Computed properties of Nb2Pt (I4/mcm)

This crystal was modelled from Nb2Co (I4/mcm; itself a constructed crystal) by replacing Co by Pt.

How was it computed?
r2SCAN: meta-GGA DFT (our DFT code), gave the structure
HSE06: hybrid DFT (our DFT code), relaxed for itself

Computing times, on virtual CPUs of a shared AMD EPYC server
Method | k-points | One run
r2SCAN (our DFT code) | 9×9×9 | 37 s on 1 CPU
TM (VASP) | 9×9×9 | not given
r2SCAN+rVV10 (our DFT code) | 9×9×9 | 24 s on 1 CPU
HSE06 (our DFT code) | 7×7×7 | 42 s on 4 CPUs
HSE12 (our DFT code) | 7×7×7 | 42 s on 4 CPUs
PBEsol+DMFT (w2dynamics) | 10×10×10 | not given
One run is the wall time to compute the 6-atom cell from scratch, at fixed geometry with those k-points, plus any analysis of its bands, orbitals and charges, which differs between methods. DMFT's k-points and times are for primitive cells, which can have fewer atoms, and one run covers its bands and all the iterations of its loop.

The plasma energy is the unscreened one, from the bands' slopes on the Fermi surface, which was sampled on a fine grid of its own, and not on the k-mesh. It is not the plasmon's energy, which is shifted by transitions between bands. Among metals that have been measured, Drude fits to optical data mostly come within 10% of such values for simple and noble metals. They are up to about 40% lower for transition metals and their compounds, and lower still for strongly correlated ones. The mean over directions is a root mean square. Spin-orbit coupling can matter with Pt: in tests on metals with 5d elements, it lowered the plasma energy by 5% typically and 17% at most. The resistivity is only the part that phonons cause in a perfect, ordered crystal, by the Boltzmann equation with harmonic phonons and no thermal expansion. In tests, half of 74 compounds measured 1.1 to 2 times r2SCAN's value, or 1.2 to 2.1 times PBEsol's, in part from their defects. A quarter measured more, carbides often several times as much, and a few about a third less than was computed. Spin-orbit coupling is left out, and can matter with Pt: in tests with Ta, W, Re, Ir and Pt, leaving it out put the resistivity 4 to 36% low. With a mean free path under about 3 nm a real metal's resistivity begins to saturate. That is left out, and may be why PBEsol puts titanium's and vanadium's about 25% high. Vanadium's is 60% high in r2SCAN, which makes its coupling too strong. The mean over directions is the inverse of the mean conductivity, and is near a polycrystal's value. HSE06 tends to make a metal's bands too wide and its moments too large, so a GGA is often nearer to measurement.

What does the calculation predict?
Property | Method and value
Formation energy (eV/atom) | r2SCAN gives −0.452, HSE06 gives −0.498
Volume per atom (Å³) | r2SCAN gives 17.71, HSE06 gives 17.50
Resistivity from phonons at 300 K (mean over directions), in μΩ cm | r2SCAN gives 54.1
Drude plasma energy (mean over directions), in eV | r2SCAN gives 3.56

It has no band gap in r2SCAN, and the states at the Fermi level are mainly Nb d. It has none in HSE06 or HSE12 either. Dynamical mean-field theory (PBEsol+DMFT in w2dynamics; U = 3 eV and J = 0.48 eV on Nb d) describes the paramagnet at 600 K. Such results depend on U and J. The paramagnet is a Fermi liquid. It has a mass enhancement of 1.1 and no large unscreened d moment.

What is known of its stability?
At 0 K, r2SCAN finds no imaginary vibration in a supercell of 48 atoms.

Where are the atoms?
{"space_group": "I4/mcm (No. 140)", "abc_angstrom": [6.391, 6.391, 5.204], "angles": [90, 90, 90], "sites": [["Pt", "4a", 0, 0, 0.25], ["Nb", "8h", 0.3472, 0.1528, 0]]}